Relaxed structures from a DFT study of an adlayer of CH3O on Mo/N-terminated β-Mo2N(001)

They can include metastable forms and reference structures, such as a clean host or a free molecule. Learned potentials proposed many of the starting structures, and made any amorphous part.

A slab (C6H18Mo72N36O6), relaxed in rev-vdW-DF2 with the first 72 atoms held:
138
Lattice="12.0037 0 0 -3.0009 9.0027 0 0 0 27.5" pbc="T T F"
Mo 1.511 1.5 6
Mo 7.512 1.5 6
Mo -1.49 4.501 6
Mo 4.511 4.501 6
Mo 1.51 7.502 6
Mo 7.512 7.502 6
N 0.01 0 6.094
N 6.012 0 6.094
N 3.011 3.001 6.094
N 9.013 3.001 6.094
N 0.01 6.002 6.094
N 6.012 6.002 6.094
Mo 4.511 1.5 6.189
Mo 10.513 1.5 6.189
Mo 1.511 4.501 6.189
Mo 7.512 4.501 6.189
Mo -1.49 7.502 6.189
Mo 4.511 7.502 6.189
Mo 3.011 0 7.997
Mo 9.013 0 7.997
Mo 0.01 3.001 7.997
Mo 6.012 3.001 7.997
Mo 3.011 6.002 7.997
Mo 9.013 6.002 7.997
N 1.511 1.5 8.091
N 7.512 1.5 8.091
N -1.49 4.501 8.091
N 4.511 4.501 8.091
N 1.51 7.502 8.091
N 7.512 7.502 8.091
Mo 0.01 0 8.185
Mo 6.012 0 8.185
Mo 3.011 3.001 8.185
Mo 9.013 3.001 8.185
Mo 0.01 6.002 8.185
Mo 6.012 6.002 8.185
Mo 4.511 1.5 9.993
Mo 10.513 1.5 9.993
Mo 1.511 4.501 9.993
Mo 7.512 4.501 9.993
Mo -1.49 7.502 9.993
Mo 4.511 7.502 9.993
N 3.011 0 10.088
N 9.013 0 10.088
N 0.01 3.001 10.088
N 6.012 3.001 10.088
N 3.011 6.002 10.088
N 9.013 6.002 10.088
Mo 1.511 1.5 10.182
Mo 7.512 1.5 10.182
Mo -1.49 4.501 10.182
Mo 4.511 4.501 10.182
Mo 1.51 7.502 10.182
Mo 7.512 7.502 10.182
Mo 0.01 0 11.99
Mo 6.012 0 11.99
Mo 3.011 3.001 11.99
Mo 9.013 3.001 11.99
Mo 0.01 6.002 11.99
Mo 6.012 6.002 11.99
N 4.511 1.5 12.084
N 10.513 1.5 12.084
N 1.511 4.501 12.084
N 7.512 4.501 12.084
N -1.49 7.502 12.084
N 4.511 7.502 12.084
Mo 3.011 0 12.178
Mo 9.013 0 12.178
Mo 0.01 3.001 12.178
Mo 6.012 3.001 12.178
Mo 3.011 6.002 12.178
Mo 9.013 6.002 12.178
N 0.006 0 14.043
N 6.011 0.002 14.04
N 3.009 3 14.048
N 0.01 6.002 14.043
N 6.003 5.999 14.049
Mo 1.472 1.497 14.127
Mo 7.482 1.495 14.143
N 9.014 3.004 14.05
Mo 10.475 4.505 14.14
Mo 1.474 7.497 14.14
Mo 7.48 7.503 14.141
Mo 4.489 1.425 14.236
Mo 10.497 1.443 14.242
Mo 1.5 4.437 14.245
Mo 7.501 4.438 14.224
Mo 4.462 4.505 14.172
Mo -1.507 7.434 14.24
Mo 4.5 7.441 14.241
Mo 3.058 0.1 15.998
Mo 9.064 0.102 16.002
Mo 0.058 3.103 16.004
Mo 6.071 3.099 15.982
Mo 3.066 6.096 16.015
Mo 9.058 6.102 16.013
Mo 3.076 2.797 16.095
Mo 9.032 2.791 16.101
Mo 0.061 5.789 16.09
Mo 6.08 5.788 16.08
Mo 3.05 8.788 16.088
Mo 9.058 8.795 16.088
N 7.37 1.446 16.247
N 1.381 1.471 16.224
N 10.371 4.459 16.238
N 1.375 7.457 16.24
N 7.38 7.465 16.245
N 4.4 4.465 16.303
O 6.747 4.414 17.622
O 3.417 1.43 17.716
O 9.428 1.475 17.722
O 0.418 4.471 17.725
O 3.419 7.512 17.735
O 9.442 7.47 17.715
H 11.445 1.471 18.323
H -0.55 7.483 18.332
H 5.406 1.53 18.387
H 2.423 4.507 18.356
H 5.419 7.381 18.368
C 10.415 1.47 18.739
C -1.583 7.456 18.74
C 4.375 1.345 18.755
C 1.387 4.456 18.756
C 4.394 7.562 18.759
H 5.206 4.413 19.044
C 6.31 4.396 18.972
H 4.348 0.338 19.207
H 4.39 8.556 19.24
H 1.29 3.527 19.344
H -1.693 6.538 19.343
H 10.298 0.567 19.363
H 10.304 2.368 19.371
H 1.238 5.325 19.422
H -1.713 8.338 19.391
H 4.146 2.094 19.533
H 6.683 3.483 19.469
H 6.713 5.277 19.503
H 4.171 6.792 19.519

A slab (C6H18Mo72N36O6), relaxed in rev-vdW-DF2 with the first 72 atoms held:
138
Lattice="12.0037 0 0 -3.0009 9.0027 0 0 0 27.5" pbc="T T F"
Mo 1.511 1.5 6
Mo 7.512 1.5 6
Mo -1.49 4.501 6
Mo 4.511 4.501 6
Mo 1.51 7.502 6
Mo 7.512 7.502 6
N 0.01 0 6.094
N 6.012 0 6.094
N 3.011 3.001 6.094
N 9.013 3.001 6.094
N 0.01 6.002 6.094
N 6.012 6.002 6.094
Mo 4.511 1.5 6.189
Mo 10.513 1.5 6.189
Mo 1.511 4.501 6.189
Mo 7.512 4.501 6.189
Mo -1.49 7.502 6.189
Mo 4.511 7.502 6.189
Mo 3.011 0 7.997
Mo 9.013 0 7.997
Mo 0.01 3.001 7.997
Mo 6.012 3.001 7.997
Mo 3.011 6.002 7.997
Mo 9.013 6.002 7.997
N 1.511 1.5 8.091
N 7.512 1.5 8.091
N -1.49 4.501 8.091
N 4.511 4.501 8.091
N 1.51 7.502 8.091
N 7.512 7.502 8.091
Mo 0.01 0 8.185
Mo 6.012 0 8.185
Mo 3.011 3.001 8.185
Mo 9.013 3.001 8.185
Mo 0.01 6.002 8.185
Mo 6.012 6.002 8.185
Mo 4.511 1.5 9.993
Mo 10.513 1.5 9.993
Mo 1.511 4.501 9.993
Mo 7.512 4.501 9.993
Mo -1.49 7.502 9.993
Mo 4.511 7.502 9.993
N 3.011 0 10.088
N 9.013 0 10.088
N 0.01 3.001 10.088
N 6.012 3.001 10.088
N 3.011 6.002 10.088
N 9.013 6.002 10.088
Mo 1.511 1.5 10.182
Mo 7.512 1.5 10.182
Mo -1.49 4.501 10.182
Mo 4.511 4.501 10.182
Mo 1.51 7.502 10.182
Mo 7.512 7.502 10.182
Mo 0.01 0 11.99
Mo 6.012 0 11.99
Mo 3.011 3.001 11.99
Mo 9.013 3.001 11.99
Mo 0.01 6.002 11.99
Mo 6.012 6.002 11.99
N 4.511 1.5 12.084
N 10.513 1.5 12.084
N 1.511 4.501 12.084
N 7.512 4.501 12.084
N -1.49 7.502 12.084
N 4.511 7.502 12.084
Mo 3.011 0 12.178
Mo 9.013 0 12.178
Mo 0.01 3.001 12.178
Mo 6.012 3.001 12.178
Mo 3.011 6.002 12.178
Mo 9.013 6.002 12.178
N 0.007 6.006 14.04
N -2.989 8.999 14.046
Mo 1.53 1.506 14.144
N 3.013 3.013 14.05
N 9.022 3.007 14.132
Mo -1.493 4.477 14.09
Mo 4.492 4.486 14.063
N 6.013 6.011 14.051
N 3.015 9 14.058
Mo 4.47 1.495 14.219
Mo 7.537 1.491 14.171
Mo 7.465 4.495 14.225
Mo -1.56 7.461 14.231
Mo 1.505 7.453 14.165
Mo 4.454 7.503 14.245
Mo 7.489 7.453 14.194
Mo 10.509 1.489 14.258
Mo 1.459 4.499 14.255
Mo 6.099 3.096 15.929
Mo 3.105 0.046 15.958
Mo 9.085 0.117 16.004
Mo 0.08 3.064 15.997
Mo 9.123 6.043 16.005
Mo 3.13 6.058 15.991
Mo 8.971 8.965 16.021
Mo 5.755 0.004 16.086
Mo 2.786 2.983 16.107
N 4.484 4.402 16.15
Mo -0.187 6.058 16.085
Mo 5.868 6.103 16.103
Mo 8.777 2.807 16.195
N 10.443 4.356 16.189
N 7.299 1.326 16.258
N 1.448 1.366 16.263
N 1.44 7.35 16.303
N 7.491 7.472 16.362
O 4.35 0.673 17.634
O 7.293 3.623 17.639
O 9.346 1.36 17.741
O 1.558 3.397 17.748
O 4.538 6.401 17.715
O -1.574 6.536 17.704
H 11.377 1.308 18.293
H 1.373 5.376 18.42
H 4.365 8.372 18.429
C 10.352 1.343 18.729
C 1.68 4.369 18.771
H 10.398 4.743 18.795
C 4.526 7.333 18.782
C 4.179 0.109 18.93
H 7.062 1.957 18.892
C 7.058 3.061 18.924
C -1.684 5.838 18.937
H 1.182 8.005 18.895
H 2.727 4.434 19.115
H 6.08 3.411 19.298
H 5.491 7.304 19.319
H 3.216 0.445 19.351
H 10.221 0.459 19.38
H 10.292 2.254 19.352
H 9.343 6.061 19.402
H 3.719 7.072 19.489
H 4.996 0.448 19.592
H 7.847 3.394 19.623
H 1.037 4.086 19.624
H -0.882 6.165 19.623

A slab (C8H24Mo72N36O8), relaxed in rev-vdW-DF2 with the first 72 atoms held:
148
Lattice="12.0037 0 0 -3.0009 9.0027 0 0 0 27.5" pbc="T T F"
Mo 1.511 1.5 6
Mo 7.512 1.5 6
Mo -1.49 4.501 6
Mo 4.511 4.501 6
Mo 1.51 7.502 6
Mo 7.512 7.502 6
N 0.01 0 6.094
N 6.012 0 6.094
N 3.011 3.001 6.094
N 9.013 3.001 6.094
N 0.01 6.002 6.094
N 6.012 6.002 6.094
Mo 4.511 1.5 6.189
Mo 10.513 1.5 6.189
Mo 1.511 4.501 6.189
Mo 7.512 4.501 6.189
Mo -1.49 7.502 6.189
Mo 4.511 7.502 6.189
Mo 3.011 0 7.997
Mo 9.013 0 7.997
Mo 0.01 3.001 7.997
Mo 6.012 3.001 7.997
Mo 3.011 6.002 7.997
Mo 9.013 6.002 7.997
N 1.511 1.5 8.091
N 7.512 1.5 8.091
N -1.49 4.501 8.091
N 4.511 4.501 8.091
N 1.51 7.502 8.091
N 7.512 7.502 8.091
Mo 0.01 0 8.185
Mo 6.012 0 8.185
Mo 3.011 3.001 8.185
Mo 9.013 3.001 8.185
Mo 0.01 6.002 8.185
Mo 6.012 6.002 8.185
Mo 4.511 1.5 9.993
Mo 10.513 1.5 9.993
Mo 1.511 4.501 9.993
Mo 7.512 4.501 9.993
Mo -1.49 7.502 9.993
Mo 4.511 7.502 9.993
N 3.011 0 10.088
N 9.013 0 10.088
N 0.01 3.001 10.088
N 6.012 3.001 10.088
N 3.011 6.002 10.088
N 9.013 6.002 10.088
Mo 1.511 1.5 10.182
Mo 7.512 1.5 10.182
Mo -1.49 4.501 10.182
Mo 4.511 4.501 10.182
Mo 1.51 7.502 10.182
Mo 7.512 7.502 10.182
Mo 0.01 0 11.99
Mo 6.012 0 11.99
Mo 3.011 3.001 11.99
Mo 9.013 3.001 11.99
Mo 0.01 6.002 11.99
Mo 6.012 6.002 11.99
N 4.511 1.5 12.084
N 10.513 1.5 12.084
N 1.511 4.501 12.084
N 7.512 4.501 12.084
N -1.49 7.502 12.084
N 4.511 7.502 12.084
Mo 3.011 0 12.178
Mo 9.013 0 12.178
Mo 0.01 3.001 12.178
Mo 6.012 3.001 12.178
Mo 3.011 6.002 12.178
Mo 9.013 6.002 12.178
N 3.012 3.008 14.03
N 8.996 2.984 14.02
Mo 10.49 4.487 14.044
N 0.007 5.999 14.032
N 2.987 8.986 14.049
N 0.019 0.005 14.117
Mo 1.481 1.488 14.097
Mo 7.484 1.495 14.098
N 6.01 6.005 14.12
Mo 7.511 7.515 14.133
Mo 4.5 1.457 14.248
Mo 10.482 1.492 14.235
Mo 1.497 4.428 14.23
Mo 4.509 4.485 14.169
Mo 7.499 4.463 14.23
Mo -1.495 7.467 14.227
Mo 1.478 7.504 14.18
Mo 4.48 7.491 14.227
Mo 9.107 0.048 15.946
Mo 9.064 6.116 15.925
Mo 3.027 0.091 16.005
Mo 0.071 3.097 15.963
Mo 6.095 3.101 15.992
Mo 3.111 6.066 15.964
Mo 2.973 2.736 16.08
Mo 9.024 2.965 16.128
N 10.45 4.532 16.112
Mo 0.121 5.851 16.064
N 1.285 1.379 16.192
N 7.493 1.473 16.199
N 4.281 4.263 16.248
Mo 5.773 5.753 16.185
N 7.265 7.257 16.175
Mo 8.78 8.752 16.181
Mo 2.975 8.982 16.186
N 1.467 7.469 16.317
O 4.367 6.609 17.596
O 10.367 0.431 17.659
O 3.44 1.479 17.7
O 6.335 4.429 17.736
O 0.414 4.528 17.68
O 9.346 7.284 17.691
O 9.109 2.893 18.039
O 5.943 0.088 18.103
H -0.649 7.441 18.285
H 2.332 4.316 18.489
H 8.099 5.115 18.636
H 7.369 1.477 18.723
C -1.669 7.266 18.697
C 1.289 4.538 18.786
H 7.092 7.691 18.788
C 7.111 4.697 18.89
C 7.139 8.788 18.902
C 6.387 1.063 19.013
H 1.784 1.362 18.973
C 2.891 1.409 19
H 10.876 2.486 19.019
H 10.39 4.203 19.009
C 4.175 6.409 18.983
H 5.662 1.898 19.061
C 10.009 3.17 19.073
H 4.202 5.335 19.245
H -1.67 6.289 19.211
H 9.19 0.154 19.326
H 1.274 5.53 19.272
H 3.206 6.843 19.275
H -1.879 8.055 19.44
H 3.278 0.51 19.51
H 0.965 3.778 19.521
H 7.258 3.772 19.466
H 6.576 5.426 19.522
H 4.967 6.933 19.544
H 10.956 0.028 19.606
H 3.19 2.298 19.584
H 6.463 0.611 20.02
H 9.507 3.024 20.048

A slab (C8H24Mo72N36O8), relaxed in rev-vdW-DF2 with the first 72 atoms held:
148
Lattice="12.0037 0 0 -3.0009 9.0027 0 0 0 27.5" pbc="T T F"
Mo 1.511 1.5 6
Mo 7.512 1.5 6
Mo -1.49 4.501 6
Mo 4.511 4.501 6
Mo 1.51 7.502 6
Mo 7.512 7.502 6
N 0.01 0 6.094
N 6.012 0 6.094
N 3.011 3.001 6.094
N 9.013 3.001 6.094
N 0.01 6.002 6.094
N 6.012 6.002 6.094
Mo 4.511 1.5 6.189
Mo 10.513 1.5 6.189
Mo 1.511 4.501 6.189
Mo 7.512 4.501 6.189
Mo -1.49 7.502 6.189
Mo 4.511 7.502 6.189
Mo 3.011 0 7.997
Mo 9.013 0 7.997
Mo 0.01 3.001 7.997
Mo 6.012 3.001 7.997
Mo 3.011 6.002 7.997
Mo 9.013 6.002 7.997
N 1.511 1.5 8.091
N 7.512 1.5 8.091
N -1.49 4.501 8.091
N 4.511 4.501 8.091
N 1.51 7.502 8.091
N 7.512 7.502 8.091
Mo 0.01 0 8.185
Mo 6.012 0 8.185
Mo 3.011 3.001 8.185
Mo 9.013 3.001 8.185
Mo 0.01 6.002 8.185
Mo 6.012 6.002 8.185
Mo 4.511 1.5 9.993
Mo 10.513 1.5 9.993
Mo 1.511 4.501 9.993
Mo 7.512 4.501 9.993
Mo -1.49 7.502 9.993
Mo 4.511 7.502 9.993
N 3.011 0 10.088
N 9.013 0 10.088
N 0.01 3.001 10.088
N 6.012 3.001 10.088
N 3.011 6.002 10.088
N 9.013 6.002 10.088
Mo 1.511 1.5 10.182
Mo 7.512 1.5 10.182
Mo -1.49 4.501 10.182
Mo 4.511 4.501 10.182
Mo 1.51 7.502 10.182
Mo 7.512 7.502 10.182
Mo 0.01 0 11.99
Mo 6.012 0 11.99
Mo 3.011 3.001 11.99
Mo 9.013 3.001 11.99
Mo 0.01 6.002 11.99
Mo 6.012 6.002 11.99
N 4.511 1.5 12.084
N 10.513 1.5 12.084
N 1.511 4.501 12.084
N 7.512 4.501 12.084
N -1.49 7.502 12.084
N 4.511 7.502 12.084
Mo 3.011 0 12.178
Mo 9.013 0 12.178
Mo 0.01 3.001 12.178
Mo 6.012 3.001 12.178
Mo 3.011 6.002 12.178
Mo 9.013 6.002 12.178
N 2.991 2.979 14.025
N 5.995 5.989 14.039
N 8.993 8.982 14.025
N 6.008 0.004 14.122
Mo 7.517 1.493 14.148
N 9.01 3.002 14.112
Mo -1.49 4.495 14.137
Mo 4.515 4.507 14.128
N 0.015 5.996 14.126
Mo 1.506 7.503 14.146
Mo 7.49 7.498 14.053
Mo 1.473 1.459 14.151
Mo 4.484 1.476 14.222
Mo 10.49 1.46 14.231
Mo 1.492 4.477 14.223
Mo 7.48 4.488 14.217
Mo -1.523 7.475 14.227
Mo 4.5 7.478 14.23
Mo 6.104 3.037 15.936
Mo 0.061 3.088 15.948
Mo 9.098 6.037 15.944
Mo 3.106 0.043 15.962
Mo 9.063 0.095 15.98
Mo 3.025 3.017 15.995
Mo 3.043 6.096 15.954
Mo 0.069 0.018 16.145
N 7.518 7.51 16.139
N 7.241 1.222 16.191
Mo 8.74 2.737 16.177
N 10.233 4.222 16.174
Mo -0.257 5.72 16.192
Mo 5.976 5.97 16.162
N 1.235 7.222 16.192
Mo 2.741 8.74 16.182
N 1.555 1.539 16.293
N 4.483 4.474 16.284
O 7.332 3.56 17.593
O 3.48 7.37 17.647
O 4.3 0.3 17.718
O 9.285 1.407 17.729
O 0.305 4.246 17.714
O -1.66 6.402 17.664
O 5.996 6.08 18.074
O -2.906 8.857 18.059
H 4.249 2.339 18.218
H 2.332 4.232 18.261
H 11.059 2.089 18.611
C 4.349 1.325 18.678
C 1.304 4.193 18.7
H 7.399 7.483 18.709
H 10.037 4.671 18.8
H 1.435 1.208 18.871
C 10.072 1.675 18.876
C -1.885 5.766 18.911
C 1.026 0.197 19.045
C 7.136 3.365 18.978
C 6.425 7.049 18.997
H 1.888 7.176 18.991
C 2.991 7.237 18.968
H -1.134 8.482 19.046
H 5.688 7.872 19.058
H 5.315 1.302 19.207
H 7.234 2.298 19.249
H 1.209 3.262 19.285
H 6.135 3.733 19.257
H 3.539 1.2 19.416
H 1.209 5.051 19.387
H 9.189 6.165 19.352
H 3.428 6.329 19.418
H 10.222 0.751 19.453
H 9.547 2.409 19.511
H 7.883 3.947 19.545
H -1.047 5.984 19.598
H 3.302 8.11 19.569
H 0.542 0.177 20.04
H 6.509 6.585 19.998

A slab (C8H24Mo72N36O8), relaxed in rev-vdW-DF2 with the first 72 atoms held:
148
Lattice="12.0037 0 0 -3.0009 9.0027 0 0 0 27.5" pbc="T T F"
Mo 1.511 1.5 6
Mo 7.512 1.5 6
Mo -1.49 4.501 6
Mo 4.511 4.501 6
Mo 1.51 7.502 6
Mo 7.512 7.502 6
N 0.01 0 6.094
N 6.012 0 6.094
N 3.011 3.001 6.094
N 9.013 3.001 6.094
N 0.01 6.002 6.094
N 6.012 6.002 6.094
Mo 4.511 1.5 6.189
Mo 10.513 1.5 6.189
Mo 1.511 4.501 6.189
Mo 7.512 4.501 6.189
Mo -1.49 7.502 6.189
Mo 4.511 7.502 6.189
Mo 3.011 0 7.997
Mo 9.013 0 7.997
Mo 0.01 3.001 7.997
Mo 6.012 3.001 7.997
Mo 3.011 6.002 7.997
Mo 9.013 6.002 7.997
N 1.511 1.5 8.091
N 7.512 1.5 8.091
N -1.49 4.501 8.091
N 4.511 4.501 8.091
N 1.51 7.502 8.091
N 7.512 7.502 8.091
Mo 0.01 0 8.185
Mo 6.012 0 8.185
Mo 3.011 3.001 8.185
Mo 9.013 3.001 8.185
Mo 0.01 6.002 8.185
Mo 6.012 6.002 8.185
Mo 4.511 1.5 9.993
Mo 10.513 1.5 9.993
Mo 1.511 4.501 9.993
Mo 7.512 4.501 9.993
Mo -1.49 7.502 9.993
Mo 4.511 7.502 9.993
N 3.011 0 10.088
N 9.013 0 10.088
N 0.01 3.001 10.088
N 6.012 3.001 10.088
N 3.011 6.002 10.088
N 9.013 6.002 10.088
Mo 1.511 1.5 10.182
Mo 7.512 1.5 10.182
Mo -1.49 4.501 10.182
Mo 4.511 4.501 10.182
Mo 1.51 7.502 10.182
Mo 7.512 7.502 10.182
Mo 0.01 0 11.99
Mo 6.012 0 11.99
Mo 3.011 3.001 11.99
Mo 9.013 3.001 11.99
Mo 0.01 6.002 11.99
Mo 6.012 6.002 11.99
N 4.511 1.5 12.084
N 10.513 1.5 12.084
N 1.511 4.501 12.084
N 7.512 4.501 12.084
N -1.49 7.502 12.084
N 4.511 7.502 12.084
Mo 3.011 0 12.178
Mo 9.013 0 12.178
Mo 0.01 3.001 12.178
Mo 6.012 3.001 12.178
Mo 3.011 6.002 12.178
Mo 9.013 6.002 12.178
N 6.029 -0.001 14.035
N 3 2.975 14.016
N 5.988 5.991 14.03
Mo 1.498 7.487 14.048
N 8.986 8.991 14.029
Mo 1.502 1.482 14.104
N 9.009 3.008 14.126
Mo -1.472 4.505 14.14
Mo 4.501 4.485 14.096
N 0.018 6.017 14.114
Mo 7.472 7.502 14.139
Mo 4.467 1.477 14.237
Mo 7.522 1.472 14.186
Mo 10.505 1.479 14.241
Mo 1.533 4.483 14.236
Mo 7.478 4.498 14.222
Mo -1.526 7.503 14.236
Mo 4.483 7.487 14.254
Mo 6.111 3.107 15.947
Mo 3.002 6.018 15.911
Mo 9.105 6.054 15.934
Mo 3.134 0.008 15.97
Mo 9.08 0.124 16.029
Mo 0.076 3.091 15.961
Mo 3.016 2.975 16.13
N 1.385 7.281 16.134
Mo 2.806 8.948 16.078
N 1.517 1.478 16.197
Mo 8.762 2.779 16.19
N 10.268 4.243 16.177
N 4.495 4.499 16.199
Mo -0.247 5.738 16.175
Mo 5.951 6.066 16.154
N 7.501 7.496 16.246
Mo -2.985 8.993 16.151
N 7.268 1.296 16.274
O 7.39 3.683 17.592
O -1.689 6.459 17.642
O 4.561 0.379 17.704
O 9.338 1.459 17.748
O 0.317 4.419 17.71
O 3.046 2.866 18.046
O 5.719 6.198 18.071
O -2.888 8.941 18.06
H 2.13 5.137 18.486
H 1.634 1.216 18.697
H 11.088 2.171 18.659
H 4.417 4.235 18.802
H 10.112 4.743 18.821
C 1.134 4.763 18.806
H 1.457 7.624 18.835
H 7.139 7.559 18.77
C 10.126 1.687 18.904
C 9.98 5.838 18.874
C 1.647 8.707 18.948
C 1.073 0.316 19.011
C 3.966 3.252 19.03
C 7.276 3.422 18.98
C 6.152 7.133 19.03
H 4.765 2.496 19.1
H 8.933 6.073 19.125
H 5.427 7.966 19.111
H 7.12 2.346 19.182
H -1.214 8.49 19.159
H 10.333 0.734 19.409
H 6.437 4.006 19.385
H 0.64 5.557 19.392
H 2.656 8.841 19.379
H 8.193 3.751 19.492
H 1.292 3.885 19.451
H 9.571 2.34 19.596
H 3.908 0.127 19.651
H -1.379 6.232 19.681
H 0.575 0.516 19.979
H 3.458 3.309 20.012
H 6.22 6.639 20.018

A slab (C8H24Mo72N36O8), relaxed in rev-vdW-DF2 with the first 72 atoms held:
148
Lattice="12.0037 0 0 -3.0009 9.0027 0 0 0 27.5" pbc="T T F"
Mo 1.511 1.5 6
Mo 7.512 1.5 6
Mo -1.49 4.501 6
Mo 4.511 4.501 6
Mo 1.51 7.502 6
Mo 7.512 7.502 6
N 0.01 0 6.094
N 6.012 0 6.094
N 3.011 3.001 6.094
N 9.013 3.001 6.094
N 0.01 6.002 6.094
N 6.012 6.002 6.094
Mo 4.511 1.5 6.189
Mo 10.513 1.5 6.189
Mo 1.511 4.501 6.189
Mo 7.512 4.501 6.189
Mo -1.49 7.502 6.189
Mo 4.511 7.502 6.189
Mo 3.011 0 7.997
Mo 9.013 0 7.997
Mo 0.01 3.001 7.997
Mo 6.012 3.001 7.997
Mo 3.011 6.002 7.997
Mo 9.013 6.002 7.997
N 1.511 1.5 8.091
N 7.512 1.5 8.091
N -1.49 4.501 8.091
N 4.511 4.501 8.091
N 1.51 7.502 8.091
N 7.512 7.502 8.091
Mo 0.01 0 8.185
Mo 6.012 0 8.185
Mo 3.011 3.001 8.185
Mo 9.013 3.001 8.185
Mo 0.01 6.002 8.185
Mo 6.012 6.002 8.185
Mo 4.511 1.5 9.993
Mo 10.513 1.5 9.993
Mo 1.511 4.501 9.993
Mo 7.512 4.501 9.993
Mo -1.49 7.502 9.993
Mo 4.511 7.502 9.993
N 3.011 0 10.088
N 9.013 0 10.088
N 0.01 3.001 10.088
N 6.012 3.001 10.088
N 3.011 6.002 10.088
N 9.013 6.002 10.088
Mo 1.511 1.5 10.182
Mo 7.512 1.5 10.182
Mo -1.49 4.501 10.182
Mo 4.511 4.501 10.182
Mo 1.51 7.502 10.182
Mo 7.512 7.502 10.182
Mo 0.01 0 11.99
Mo 6.012 0 11.99
Mo 3.011 3.001 11.99
Mo 9.013 3.001 11.99
Mo 0.01 6.002 11.99
Mo 6.012 6.002 11.99
N 4.511 1.5 12.084
N 10.513 1.5 12.084
N 1.511 4.501 12.084
N 7.512 4.501 12.084
N -1.49 7.502 12.084
N 4.511 7.502 12.084
Mo 3.011 0 12.178
Mo 9.013 0 12.178
Mo 0.01 3.001 12.178
Mo 6.012 3.001 12.178
Mo 3.011 6.002 12.178
Mo 9.013 6.002 12.178
N 6.02 -0.001 14.03
N 2.994 2.98 14.018
Mo 4.493 4.473 14.038
N 6.002 5.999 14.033
N 8.988 8.992 14.045
Mo 1.495 1.492 14.113
N 9.012 3.011 14.126
N 0.014 6.013 14.112
Mo 1.496 7.471 14.081
Mo 4.473 1.474 14.232
Mo 7.507 1.487 14.167
Mo 10.507 1.489 14.239
Mo -1.468 4.504 14.156
Mo 1.507 4.459 14.246
Mo 7.483 4.505 14.22
Mo -1.542 7.502 14.232
Mo 4.452 7.494 14.232
Mo 7.5 7.482 14.179
Mo 6.125 3.083 15.944
Mo 3.118 0.004 15.982
Mo 9.08 0.113 15.99
Mo 0.066 3.108 15.997
Mo 3.112 6.054 15.956
Mo 9.112 6.072 15.958
Mo 3.019 2.942 16.128
N 4.535 4.436 16.103
Mo 5.872 6.117 16.068
Mo 2.769 8.964 16.075
N 1.491 1.475 16.209
Mo 8.762 2.783 16.182
N 10.268 4.268 16.204
Mo -0.232 5.774 16.178
N 1.399 7.277 16.169
Mo 8.977 8.995 16.181
N 7.289 1.275 16.253
N 7.479 7.472 16.318
O 9.55 1.441 17.645
O -1.624 6.596 17.602
O 4.472 0.395 17.691
O 7.317 3.375 17.706
O 0.317 4.447 17.731
O 4.545 6.373 17.696
O 3.13 2.862 18.04
O -0.01 0.064 18.102
H 7.495 5.411 18.189
H 2.135 5.117 18.533
H 4.281 8.286 18.503
H 1.528 1.329 18.727
C 7.39 4.409 18.663
H 4.393 4.289 18.848
C 1.149 4.722 18.842
C 4.56 7.256 18.799
H 1.352 7.643 18.824
H 4.982 2.59 18.91
C 1.347 8.743 18.94
C 0.521 0.985 19.022
C 9.139 1.365 18.997
C 4.089 3.237 18.992
C -1.793 6.375 18.988
H 8.039 1.325 19.093
H -0.131 1.876 19.096
H -1.715 5.3 19.235
H 5.569 7.29 19.246
H 8.264 4.249 19.316
H 6.481 4.419 19.286
H 9.225 6.76 19.296
H 3.401 0.045 19.419
H 1.316 3.805 19.425
H 9.589 0.469 19.457
H 9.503 2.255 19.541
H 0.656 5.47 19.486
H -1.02 6.928 19.55
H 5.184 0.03 19.602
H 3.843 6.906 19.564
H 0.571 0.512 20.021
H 3.665 3.119 20.007
